Relaxed surfaces of MoO3 (P21)

Miller indices refer to the conventional cell with roughly a = 12.1 Å, b = 12.2 Å, c = 3.9 Å, beta = 90.1°. A slab's termination, or an adsorbate's site, needn't be the most stable one. Unless it was free, the lattice is the bulk crystal's, which may come from another functional.

A (001) slab (20 Mo and 60 O atoms), relaxed in r2SCAN:
80
Lattice="12.0287 0 0 0 12.0766 0 0 0 22.7606" pbc="T T F"
O 9.004 6.034 5.86
O 3.832 3.55 6.007
O 2.09 8.607 6.016
O 11.504 11.324 5.999
O 6.444 0.849 6.066
Mo 8.946 6.099 7.52
Mo 6.517 1.026 7.721
Mo 3.853 3.63 7.667
Mo 2.038 8.75 7.675
Mo 11.519 11.399 7.659
O 10.95 5.892 7.847
O 7.107 6.078 7.825
O 8.977 7.921 7.836
O 10.629 0.957 7.943
O 9.059 4.13 7.921
O 2.006 4.345 7.906
O 3.995 7.768 7.888
O 0.468 9.594 7.937
O 8.135 1.719 8.004
O 5.461 2.549 7.968
O 4.657 5.199 7.994
O 2.978 10.322 7.967
O 7.341 11.126 8.004
O 1.164 12.059 8.006
O 2.995 1.841 8.113
O 1.357 6.944 8.127
O 9.901 10.364 8.056
O 4.848 0.038 8.259
O 6.576 8.547 8.27
O 11.532 3.469 8.385
Mo 9.961 2.662 8.538
Mo 0.558 5.347 8.479
Mo 5.52 7.063 8.452
Mo 8.244 9.669 8.477
Mo 3.071 0.09 8.589
O 9.069 6.08 9.975
O 2.291 8.62 10.032
O 6.612 0.871 10.124
O 3.731 3.609 10.091
O 5.412 6.908 10.143
O 11.497 11.365 10.082
O 9.728 2.592 10.229
O 0.518 5.324 10.181
O 8.281 9.657 10.176
O 2.946 0.038 10.289
Mo 8.95 6.134 11.675
Mo 2.052 8.697 11.723
Mo 6.502 1.025 11.815
Mo 3.774 3.625 11.789
Mo 11.456 11.388 11.785
O 0.484 9.507 11.867
O 5.444 2.507 12.001
O 7.175 6.078 12.014
O 10.66 0.913 12.133
O 9.026 7.886 12.145
O 2.121 4.329 12.215
O 11.553 3.56 12.329
O 9.044 4.286 12.296
O 4.68 5.086 12.254
O 10.856 6.025 12.26
O 1.39 6.995 12.321
O 3.885 7.758 12.258
O 6.557 8.587 12.3
O 2.955 10.166 12.341
O 7.359 11.242 12.278
O 4.909 0.039 12.436
O 8.027 1.732 12.378
O 3.04 1.881 12.425
O 10.012 10.39 12.361
O 1.063 11.928 12.421
Mo 5.498 7.059 12.543
Mo 9.98 2.714 12.59
Mo 0.498 5.357 12.608
Mo 8.159 9.667 12.599
Mo 3.071 0.054 12.741
O 9.929 2.573 14.249
O 5.568 6.884 14.198
O 0.512 5.288 14.269
O 8.187 9.584 14.258
O 3.015 12.068 14.401

A (001) slab with H added as an adsorbate (1 H, 20 Mo and 60 O atoms, net moment 1 μB), relaxed in r2SCAN with the first 35 atoms held:
81
Lattice="12.0287 0 0 0 12.0766 0 0 0 22.7606" pbc="T T F"
O 9.004 6.034 5.86
O 3.832 3.55 6.007
O 2.09 8.607 6.016
O 11.504 11.324 5.999
O 6.444 0.849 6.066
Mo 8.946 6.099 7.52
Mo 6.517 1.026 7.721
Mo 3.853 3.63 7.667
Mo 2.038 8.75 7.675
Mo 11.519 11.399 7.659
O 10.95 5.892 7.847
O 7.107 6.078 7.825
O 8.977 7.921 7.836
O 10.629 0.957 7.943
O 9.059 4.13 7.921
O 2.006 4.345 7.906
O 3.995 7.768 7.888
O 0.468 9.594 7.937
O 8.135 1.719 8.004
O 5.461 2.549 7.968
O 4.657 5.199 7.994
O 2.978 10.322 7.967
O 7.341 11.126 8.004
O 1.164 12.059 8.006
O 2.995 1.841 8.113
O 1.357 6.944 8.127
O 9.901 10.364 8.056
O 4.848 0.038 8.259
O 6.576 8.547 8.27
O 11.532 3.469 8.385
Mo 9.961 2.662 8.538
Mo 0.558 5.347 8.479
Mo 5.52 7.063 8.452
Mo 8.244 9.669 8.477
Mo 3.071 0.09 8.589
O 9.089 6.069 9.99
O 2.28 8.656 10.043
O 6.572 0.848 10.142
O 3.774 3.608 10.094
O 5.414 6.908 10.142
O 11.494 11.39 10.086
O 9.718 2.574 10.225
O 0.534 5.33 10.18
O 8.288 9.652 10.176
O 2.936 0.044 10.287
Mo 8.967 6.106 11.691
Mo 2.069 8.723 11.738
Mo 6.467 0.914 11.829
Mo 3.849 3.626 11.791
Mo 11.47 11.368 11.784
O 0.477 9.54 11.899
O 5.418 2.497 12.037
O 7.184 6.08 12.011
O 10.649 0.895 12.175
H 0.304 2.803 12.188
O 2.138 4.323 12.214
O 4.693 5.118 12.246
O 3.892 7.787 12.235
O 9.038 7.87 12.192
O 11.63 3.464 12.263
O 9.086 4.298 12.301
O 10.914 6.019 12.254
O 1.426 7.029 12.344
O 6.56 8.604 12.271
O 7.357 11.266 12.268
O 4.871 0.029 12.413
O 8.015 1.762 12.409
O 2.948 10.183 12.366
O 9.984 10.414 12.356
O 1.074 11.976 12.446
O 3.004 1.896 12.455
Mo 5.512 7.092 12.528
Mo 9.752 2.574 12.629
Mo 0.546 5.384 12.608
Mo 8.201 9.65 12.603
Mo 3.015 0.092 12.777
O 5.578 6.921 14.185
O 9.865 2.531 14.281
O 0.543 5.276 14.268
O 8.186 9.581 14.26
O 3.011 0.019 14.44

A (001) slab with H added as an adsorbate (1 H, 20 Mo and 60 O atoms, net moment 1 μB), relaxed in r2SCAN with the first 35 atoms held:
81
Lattice="12.0287 0 0 0 12.0766 0 0 0 22.7606" pbc="T T F"
O 9.004 6.034 5.86
O 3.832 3.55 6.007
O 2.09 8.607 6.016
O 11.504 11.324 5.999
O 6.444 0.849 6.066
Mo 8.946 6.099 7.52
Mo 6.517 1.026 7.721
Mo 3.853 3.63 7.667
Mo 2.038 8.75 7.675
Mo 11.519 11.399 7.659
O 10.95 5.892 7.847
O 7.107 6.078 7.825
O 8.977 7.921 7.836
O 10.629 0.957 7.943
O 9.059 4.13 7.921
O 2.006 4.345 7.906
O 3.995 7.768 7.888
O 0.468 9.594 7.937
O 8.135 1.719 8.004
O 5.461 2.549 7.968
O 4.657 5.199 7.994
O 2.978 10.322 7.967
O 7.341 11.126 8.004
O 1.164 12.059 8.006
O 2.995 1.841 8.113
O 1.357 6.944 8.127
O 9.901 10.364 8.056
O 4.848 0.038 8.259
O 6.576 8.547 8.27
O 11.532 3.469 8.385
Mo 9.961 2.662 8.538
Mo 0.558 5.347 8.479
Mo 5.52 7.063 8.452
Mo 8.244 9.669 8.477
Mo 3.071 0.09 8.589
O 9.015 6.059 9.97
O 6.559 1 10.127
O 3.715 3.659 10.112
O 5.428 6.906 10.145
O 2.264 8.668 10.082
O 11.486 11.329 10.094
O 9.749 2.549 10.224
O 0.517 5.33 10.18
O 8.275 9.658 10.176
O 2.943 0.045 10.285
Mo 8.988 5.982 11.674
Mo 6.479 1.122 11.82
Mo 3.773 3.655 11.803
Mo 2.21 8.65 11.78
Mo 11.537 11.171 11.789
O 0.451 9.6 11.993
O 5.46 2.652 12.05
O 9.021 4.247 12.117
O 10.709 0.928 12.25
O 10.799 6.13 12.201
O 7.24 6.196 12.165
O 3.847 7.842 12.203
O 6.54 8.664 12.246
O 7.261 11.367 12.226
O 11.53 3.63 12.332
O 2.138 4.485 12.263
O 4.679 5.22 12.3
O 1.31 7.089 12.311
O 9.132 7.989 12.264
O 9.926 10.482 12.326
O 1.059 0.006 12.387
O 4.852 0.182 12.402
O 8.04 1.799 12.365
O 3.006 2.012 12.376
H 10.07 8.2 12.366
O 2.893 10.272 12.414
Mo 10.044 2.56 12.594
Mo 0.486 5.351 12.611
Mo 5.495 6.967 12.568
Mo 7.978 9.754 12.583
Mo 2.988 0.123 12.738
O 5.525 7.002 14.224
O 8.034 9.726 14.246
O 9.913 2.597 14.254
O 0.46 5.352 14.27
O 2.967 0.133 14.399

A (001) slab with H added as an adsorbate (1 H, 20 Mo and 60 O atoms, net moment 1 μB), relaxed in r2SCAN with the first 35 atoms held:
81
Lattice="12.0287 0 0 0 12.0766 0 0 0 22.7606" pbc="T T F"
O 9.004 6.034 5.86
O 3.832 3.55 6.007
O 2.09 8.607 6.016
O 11.504 11.324 5.999
O 6.444 0.849 6.066
Mo 8.946 6.099 7.52
Mo 6.517 1.026 7.721
Mo 3.853 3.63 7.667
Mo 2.038 8.75 7.675
Mo 11.519 11.399 7.659
O 10.95 5.892 7.847
O 7.107 6.078 7.825
O 8.977 7.921 7.836
O 10.629 0.957 7.943
O 9.059 4.13 7.921
O 2.006 4.345 7.906
O 3.995 7.768 7.888
O 0.468 9.594 7.937
O 8.135 1.719 8.004
O 5.461 2.549 7.968
O 4.657 5.199 7.994
O 2.978 10.322 7.967
O 7.341 11.126 8.004
O 1.164 12.059 8.006
O 2.995 1.841 8.113
O 1.357 6.944 8.127
O 9.901 10.364 8.056
O 4.848 0.038 8.259
O 6.576 8.547 8.27
O 11.532 3.469 8.385
Mo 9.961 2.662 8.538
Mo 0.558 5.347 8.479
Mo 5.52 7.063 8.452
Mo 8.244 9.669 8.477
Mo 3.071 0.09 8.589
O 9.076 6.113 9.977
O 6.585 0.909 10.138
O 3.731 3.59 10.103
O 5.428 6.894 10.142
O 2.274 8.635 10.079
O 11.482 11.34 10.095
O 9.724 2.601 10.225
O 0.531 5.318 10.18
O 8.268 9.669 10.175
O 2.94 0.036 10.286
Mo 9.053 6.178 11.68
Mo 6.507 0.997 11.833
Mo 3.804 3.573 11.793
Mo 2.264 8.591 11.779
Mo 11.406 11.407 11.799
O 10.609 0.952 12.127
O 5.416 2.516 12.06
O 7.235 6.107 12.119
O 9.043 7.947 12.129
O 0.375 9.459 12.082
O 10.856 6.063 12.207
O 3.877 7.767 12.193
H 11.718 8.788 12.203
O 11.555 3.588 12.344
O 9.031 4.299 12.264
O 2.17 4.408 12.269
O 4.702 5.129 12.266
O 1.35 7.027 12.326
O 6.539 8.589 12.279
O 9.954 10.434 12.344
O 7.273 11.284 12.261
O 4.831 0.072 12.44
O 8.001 1.771 12.371
O 2.962 1.92 12.391
O 2.869 10.208 12.384
O 1.01 11.977 12.405
Mo 9.962 2.738 12.593
Mo 0.547 5.309 12.63
Mo 5.538 6.874 12.553
Mo 8.034 9.639 12.58
Mo 3.006 0.081 12.752
O 5.551 6.876 14.211
O 8.115 9.583 14.24
O 9.898 2.613 14.253
O 0.513 5.297 14.289
O 2.948 0.062 14.413

A (001) slab (20 Mo and 60 O atoms), relaxed in r2SCAN with the first 35 atoms held:
80
Lattice="12.0287 0 0 0 12.0766 0 0 0 22.7606" pbc="T T F"
O 9.004 6.034 5.86
O 3.832 3.55 6.007
O 2.09 8.607 6.016
O 11.504 11.324 5.999
O 6.444 0.849 6.066
Mo 8.946 6.099 7.52
Mo 6.517 1.026 7.721
Mo 3.853 3.63 7.667
Mo 2.038 8.75 7.675
Mo 11.519 11.399 7.659
O 10.95 5.892 7.847
O 7.107 6.078 7.825
O 8.977 7.921 7.836
O 10.629 0.957 7.943
O 9.059 4.13 7.921
O 2.006 4.345 7.906
O 3.995 7.768 7.888
O 0.468 9.594 7.937
O 8.135 1.719 8.004
O 5.461 2.549 7.968
O 4.657 5.199 7.994
O 2.978 10.322 7.967
O 7.341 11.126 8.004
O 1.164 12.059 8.006
O 2.995 1.841 8.113
O 1.357 6.944 8.127
O 9.901 10.364 8.056
O 4.848 0.038 8.259
O 6.576 8.547 8.27
O 11.532 3.469 8.385
Mo 9.961 2.662 8.538
Mo 0.558 5.347 8.479
Mo 5.52 7.063 8.452
Mo 8.244 9.669 8.477
Mo 3.071 0.09 8.589
O 9.026 6.099 9.977
O 6.592 0.856 10.123
O 3.753 3.639 10.092
O 5.435 6.906 10.146
O 2.234 8.664 10.065
O 11.462 11.401 10.066
O 9.733 2.562 10.225
O 0.518 5.328 10.18
O 8.278 9.655 10.176
O 2.941 0.046 10.289
Mo 9.04 6.039 11.682
Mo 6.552 0.853 11.821
Mo 3.942 3.591 11.782
Mo 2.222 8.605 11.769
Mo 11.56 11.194 11.754
O 0.37 9.627 11.897
O 5.417 2.545 11.992
O 8.972 4.289 12.114
O 3.82 7.791 12.136
O 10.791 6.131 12.159
O 7.168 6.164 12.2
O 7.247 11.265 12.217
O 10.65 0.974 12.258
O 11.488 3.658 12.337
O 2.108 4.458 12.285
O 4.651 5.148 12.277
O 1.251 7.12 12.313
O 8.925 7.956 12.252
O 6.458 8.666 12.299
O 1.015 0.024 12.353
O 4.802 0.135 12.423
O 7.976 1.766 12.356
O 2.955 2.001 12.434
O 2.791 10.226 12.407
O 9.886 10.528 12.374
Mo 5.598 7.085 12.549
Mo 9.975 2.595 12.585
Mo 0.541 5.281 12.601
Mo 8.234 9.614 12.618
Mo 2.967 0.171 12.74
O 9.824 2.633 14.243
O 5.498 7.003 14.209
O 0.473 5.332 14.261
O 8.145 9.608 14.277
O 2.912 0.107 14.4
